Relaxed structures: I4/mcm Ta2B(101) on Fm-3m TaN(100)

4 cells of Ta2B(101) on 9 of TaN(100), with [11-1] along [011]; the film is strained by +3.9% and −4.2% in the plane and +0.3% along its normal. The learned potential PET-MAD placed the film on the substrate, for up to three pairs of terminations. DFT then relaxed up to 6 Å on each side of the interface, with the rest of the substrate held and the rest of the film rigid, and the same atoms of each slab alone.

The interface (28 B, 54 N and 110 Ta atoms), relaxed in r2SCAN+rVV10:
192
Lattice="-9.3095 0 0 -3.1032 -9.3095 0 0 0 38.4" pbc="T T F"
N -9.587 -6.307 6.612
N -6.484 -6.307 6.612
N -3.381 -6.307 6.612
N -9.587 -3.204 6.612
N -6.484 -3.204 6.612
N -3.381 -3.204 6.612
N -6.484 -0.101 6.612
N -3.381 -0.101 6.612
N -0.277 -0.101 6.612
Ta -11.14 -7.862 6.974
Ta -8.037 -7.862 6.974
Ta -4.934 -7.862 6.974
Ta -8.037 -4.759 6.974
Ta -4.934 -4.759 6.974
Ta -1.831 -4.759 6.974
Ta -8.037 -1.655 6.974
Ta -4.934 -1.655 6.974
Ta -1.831 -1.655 6.974
Ta -9.547 -6.285 8.899
Ta -6.444 -6.285 8.899
Ta -3.341 -6.285 8.899
Ta -9.547 -3.182 8.899
Ta -6.444 -3.182 8.899
Ta -3.341 -3.182 8.899
Ta -6.444 -0.079 8.899
Ta -3.341 -0.079 8.899
Ta -0.238 -0.079 8.899
N -11.098 -7.833 9.15
N -7.995 -7.833 9.15
N -4.892 -7.833 9.15
N -7.995 -4.73 9.15
N -4.892 -4.73 9.15
N -1.789 -4.73 9.15
N -7.995 -1.627 9.15
N -4.892 -1.627 9.15
N -1.789 -1.627 9.15
N -9.61 -6.299 11.154
N -6.507 -6.299 11.154
N -3.404 -6.299 11.154
N -9.61 -3.196 11.154
N -6.507 -3.196 11.154
N -3.404 -3.196 11.154
N -6.507 -0.093 11.154
N -3.404 -0.093 11.154
N -0.301 -0.093 11.154
Ta -11.154 -7.848 11.365
Ta -8.05 -7.848 11.365
Ta -4.947 -7.848 11.365
Ta -8.05 -4.745 11.365
Ta -4.947 -4.745 11.365
Ta -1.844 -4.745 11.365
Ta -8.05 -1.641 11.365
Ta -4.947 -1.641 11.365
Ta -1.844 -1.641 11.365
Ta -6.535 -3.143 13.347
Ta -9.452 -9.26 13.36
Ta -9.523 -6.383 13.367
Ta -6.507 -6.303 13.372
Ta -3.307 -6.159 13.402
Ta -3.377 -3.358 13.38
Ta -9.477 -3.012 13.417
Ta -0.349 -0.12 13.405
Ta -3.339 -0.043 13.373
N -1.604 -4.689 13.451
N -7.912 -1.418 13.461
N -11.173 -7.854 13.601
N -4.873 -7.746 13.558
N -5.043 -4.756 13.609
N -8.059 -4.735 13.6
N -4.877 -1.651 13.562
N -1.921 -1.697 13.612
N -7.933 -7.813 13.735
N -6.448 -3.111 15.544
N -6.466 -0.171 15.528
N -3.392 -6.369 15.606
N -9.558 -6.239 15.583
Ta -1.869 -4.786 15.58
N -3.305 -3.157 15.552
N -9.711 -3.124 15.566
Ta -8.07 -1.676 15.589
Ta -4.962 -7.993 15.725
N -6.518 -6.326 15.724
N -0.19 -0.059 15.709
N -3.522 -0.01 15.725
Ta -8.02 -4.703 15.811
Ta -4.971 -4.71 15.78
Ta -4.85 -1.677 15.841
Ta -1.876 -1.475 15.836
Ta -11.018 -7.844 15.88
Ta -8.211 -7.847 16.016
N -1.72 -4.841 17.634
Ta -9.412 -3.348 17.71
N -8.032 -1.594 17.674
N -4.928 -7.708 17.78
Ta -3.538 -6.071 17.776
Ta -6.547 -3.262 17.76
Ta -3.445 -3.251 17.756
Ta -9.636 -9.226 18.026
N -11.368 -7.785 17.964
Ta -6.305 -5.995 17.983
N -1.799 -1.912 17.973
N -5.048 -1.623 17.981
N -7.887 -7.698 18.064
N -8.102 -4.856 18.102
Ta -3.298 -0.141 18.067
Ta -0.404 -0.192 18.184
Ta -9.724 -6.402 18.659
N -4.845 -4.486 18.734
Ta -1.391 -2.595 20.005
Ta -5.354 -2.44 20.042
Ta -7.414 -7.535 20.107
Ta -2.55 -7.507 20.066
Ta -8.249 -4.629 20.394
Ta -3.649 -4.689 20.52
B -9.126 -0.617 20.535
B -4.262 -0.456 20.528
B -6.178 -5.576 20.63
B -10.67 -5.3 20.551
Ta -5.111 -9.193 20.741
Ta -9.748 -9.299 20.85
Ta -8.021 -2.231 21.81
Ta -9.531 -6.801 21.935
Ta -4.881 -6.833 21.958
Ta -3.359 -2.148 21.993
B -7.171 -6.124 22.081
B -2.455 -6.099 22.056
B -0.915 -1.444 22.098
Ta -5.897 -4.051 22.437
B -5.749 -1.645 22.387
Ta -10.547 -3.98 22.497
Ta -12.107 -8.666 22.593
Ta -7.455 -8.691 22.626
Ta -3.639 -4.709 23.75
Ta -8.291 -4.688 23.759
Ta -2.085 -0.068 23.807
Ta -6.765 -0.037 23.795
B -6.901 -2.476 23.95
B -2.325 -2.555 24.125
B -8.581 -7.191 24.158
B -3.927 -7.212 24.177
Ta -10.858 -6.563 24.387
Ta -6.196 -6.571 24.388
Ta -9.25 -1.935 24.364
Ta -4.602 -1.93 24.437
Ta -12.19 -8.774 25.639
Ta -7.535 -8.774 25.639
Ta -10.638 -4.119 25.639
Ta -5.983 -4.119 25.639
B -9.835 -8.164 25.956
B -5.181 -8.164 25.956
B -8.284 -3.509 25.956
B -3.629 -3.509 25.956
Ta -8.501 -6.002 26.255
Ta -3.846 -6.002 26.255
Ta -6.949 -1.347 26.255
Ta -2.294 -1.347 26.255
Ta -10.906 -6.603 27.523
Ta -6.251 -6.603 27.523
Ta -9.354 -1.948 27.523
Ta -4.699 -1.948 27.523
B -11.039 -9.033 27.698
B -6.384 -9.033 27.698
B -9.487 -4.378 27.698
B -4.832 -4.378 27.698
Ta -8.725 -8.538 28.149
Ta -4.07 -8.538 28.149
Ta -7.173 -3.883 28.149
Ta -2.518 -3.883 28.149
Ta -8.687 -6.034 29.315
Ta -4.032 -6.034 29.315
Ta -7.136 -1.38 29.315
Ta -2.481 -1.38 29.315
B -11.05 -5.563 29.805
B -6.396 -5.563 29.805
B -9.499 -0.908 29.805
B -4.844 -0.908 29.805
Ta -11.107 -8 29.992
Ta -6.452 -8 29.992
Ta -9.555 -3.346 29.992
Ta -4.9 -3.346 29.992
Ta -8.797 -8.593 31.26
Ta -4.142 -8.593 31.26
B -7.407 -6.263 31.28
B -2.752 -6.263 31.28
Ta -7.245 -3.938 31.26
Ta -2.59 -3.938 31.26
B -5.855 -1.608 31.28
B -1.201 -1.608 31.28
Ta -9.769 -5.818 31.761
Ta -5.115 -5.818 31.761
Ta -8.218 -1.164 31.761
Ta -3.563 -1.164 31.761

The slab of Fm-3m TaN(100) alone (54 N and 54 Ta atoms), relaxed in r2SCAN+rVV10:
108
Lattice="-9.3095 0 0 -3.1032 -9.3095 0 0 0 25.6" pbc="T T F"
N -9.587 -6.307 7.025
N -6.484 -6.307 7.025
N -3.381 -6.307 7.025
N -9.587 -3.204 7.025
N -6.484 -3.204 7.025
N -3.381 -3.204 7.025
N -6.484 -0.101 7.025
N -3.381 -0.101 7.025
N -0.277 -0.101 7.025
Ta -11.14 -7.862 7.386
Ta -8.037 -7.862 7.386
Ta -4.934 -7.862 7.386
Ta -8.037 -4.759 7.386
Ta -4.934 -4.759 7.386
Ta -1.831 -4.759 7.386
Ta -8.037 -1.655 7.386
Ta -4.934 -1.655 7.386
Ta -1.831 -1.655 7.386
Ta -9.547 -6.285 9.311
Ta -6.444 -6.285 9.311
Ta -3.341 -6.285 9.311
Ta -9.547 -3.182 9.311
Ta -6.444 -3.182 9.311
Ta -3.341 -3.182 9.311
Ta -6.444 -0.079 9.311
Ta -3.341 -0.079 9.311
Ta -0.238 -0.079 9.311
N -11.098 -7.833 9.563
N -7.995 -7.833 9.563
N -4.892 -7.833 9.563
N -7.995 -4.73 9.563
N -4.892 -4.73 9.563
N -1.789 -4.73 9.563
N -7.995 -1.627 9.563
N -4.892 -1.627 9.563
N -1.789 -1.627 9.563
N -9.61 -6.299 11.566
N -6.507 -6.299 11.566
N -3.404 -6.299 11.566
N -9.61 -3.196 11.566
N -6.507 -3.196 11.566
N -3.404 -3.196 11.566
N -6.507 -0.093 11.566
N -3.404 -0.093 11.566
N -0.301 -0.093 11.566
Ta -11.154 -7.848 11.777
Ta -8.05 -7.848 11.777
Ta -4.947 -7.848 11.777
Ta -8.05 -4.745 11.777
Ta -4.947 -4.745 11.777
Ta -1.844 -4.745 11.777
Ta -8.05 -1.641 11.777
Ta -4.947 -1.641 11.777
Ta -1.844 -1.641 11.777
Ta -9.311 -9.197 13.746
Ta -6.194 -9.209 13.746
Ta -3.09 -9.208 13.745
Ta -9.29 -6.106 13.746
Ta -6.207 -6.095 13.745
Ta -3.1 -6.1 13.745
Ta -9.31 -2.992 13.745
Ta -6.186 -3.005 13.747
Ta -3.099 -2.997 13.745
N -7.749 -7.661 14.02
N -4.656 -7.657 14.016
N -10.862 -7.648 14.018
N -4.648 -4.555 14.024
N -1.549 -4.558 14.016
N -7.76 -4.545 14.018
N -7.75 -1.457 14.017
N -4.658 -1.444 14.017
N -1.548 -1.447 14.022
N -9.404 -9.275 16.008
N -6.294 -9.285 16.006
N -3.181 -9.272 16.009
N -9.388 -6.171 16.008
N -6.293 -6.169 16.012
N -3.196 -6.184 16.005
N -9.405 -3.076 16.009
N -6.286 -3.075 16.007
N -3.186 -3.062 16.012
Ta -10.944 -7.71 16.226
Ta -7.84 -7.726 16.226
Ta -4.749 -7.726 16.223
Ta -7.844 -4.609 16.225
Ta -4.729 -4.62 16.23
Ta -1.645 -4.627 16.222
Ta -7.843 -1.524 16.223
Ta -4.748 -1.509 16.223
Ta -1.629 -1.51 16.229
Ta -9.29 -9.193 18.143
Ta -6.184 -9.192 18.144
Ta -3.088 -9.192 18.143
Ta -9.29 -6.094 18.143
Ta -6.193 -6.085 18.146
Ta -3.086 -6.082 18.144
Ta -9.293 -2.982 18.145
Ta -6.188 -2.991 18.144
Ta -3.091 -2.983 18.145
N -10.86 -7.65 18.533
N -7.752 -7.65 18.537
N -4.652 -7.647 18.531
N -7.758 -4.546 18.535
N -4.651 -4.545 18.543
N -1.546 -4.545 18.53
N -7.753 -1.442 18.532
N -4.654 -1.443 18.534
N -1.548 -1.443 18.54

The strained slab of I4/mcm Ta2B(101) alone (28 B and 56 Ta atoms), relaxed in r2SCAN+rVV10:
84
Lattice="-9.3095 0 0 -3.1032 -9.3095 0 0 0 25.6" pbc="T T F"
Ta -7.152 -7.271 6.965
Ta -2.497 -7.271 6.965
Ta -5.869 -2.697 7.065
Ta -1.216 -2.698 7.065
B -8.726 -0.216 7.137
B -4.071 -0.217 7.137
B -10.738 -5.163 7.418
B -6.084 -5.163 7.418
Ta -9.516 -9.265 7.563
Ta -4.861 -9.265 7.563
Ta -8.291 -4.526 7.572
Ta -3.637 -4.527 7.572
Ta -9.534 -6.736 8.719
Ta -4.879 -6.736 8.719
Ta -8.198 -1.995 8.661
Ta -3.543 -1.995 8.662
B -7.136 -5.989 8.979
B -2.482 -5.989 8.98
B -5.874 -1.557 9.254
B -1.22 -1.557 9.254
Ta -12.057 -8.493 9.401
Ta -7.402 -8.492 9.401
Ta -10.594 -3.926 9.408
Ta -5.939 -3.926 9.408
Ta -8.307 -4.554 10.629
Ta -3.653 -4.554 10.629
Ta -9.845 -9.16 10.652
Ta -5.191 -9.16 10.652
B -6.894 -2.266 10.772
B -2.239 -2.266 10.773
B -8.527 -7.018 10.95
B -3.873 -7.018 10.95
Ta -10.832 -6.425 11.238
Ta -6.177 -6.425 11.238
Ta -9.248 -1.787 11.28
Ta -4.593 -1.787 11.28
Ta -7.557 -8.624 12.495
Ta -2.903 -8.624 12.495
Ta -6.006 -3.969 12.495
Ta -1.351 -3.969 12.495
B -9.858 -8.013 12.812
B -5.203 -8.013 12.812
B -8.306 -3.359 12.812
B -3.651 -3.359 12.812
Ta -8.523 -5.851 13.11
Ta -3.868 -5.851 13.11
Ta -6.971 -1.196 13.11
Ta -2.317 -1.196 13.11
Ta -10.928 -6.453 14.378
Ta -6.273 -6.453 14.378
Ta -9.376 -1.798 14.378
Ta -4.722 -1.798 14.378
B -11.061 -8.882 14.554
B -6.406 -8.882 14.554
B -9.509 -4.228 14.554
B -4.854 -4.228 14.554
Ta -8.747 -8.387 15.005
Ta -4.092 -8.387 15.005
Ta -7.196 -3.732 15.005
Ta -2.541 -3.732 15.005
Ta -8.71 -5.884 16.171
Ta -4.055 -5.884 16.171
Ta -7.158 -1.229 16.171
Ta -2.503 -1.229 16.171
B -11.073 -5.413 16.66
B -6.418 -5.413 16.66
B -9.521 -0.758 16.66
B -4.866 -0.758 16.66
Ta -11.129 -7.85 16.848
Ta -6.474 -7.85 16.848
Ta -9.577 -3.195 16.848
Ta -4.922 -3.195 16.848
Ta -8.819 -8.442 18.116
Ta -4.164 -8.442 18.116
B -7.429 -6.112 18.135
B -2.774 -6.112 18.135
Ta -7.267 -3.788 18.116
Ta -2.613 -3.788 18.116
B -5.878 -1.458 18.135
B -1.223 -1.458 18.135
Ta -9.792 -5.668 18.617
Ta -5.137 -5.668 18.617
Ta -8.24 -1.013 18.617
Ta -3.585 -1.013 18.617
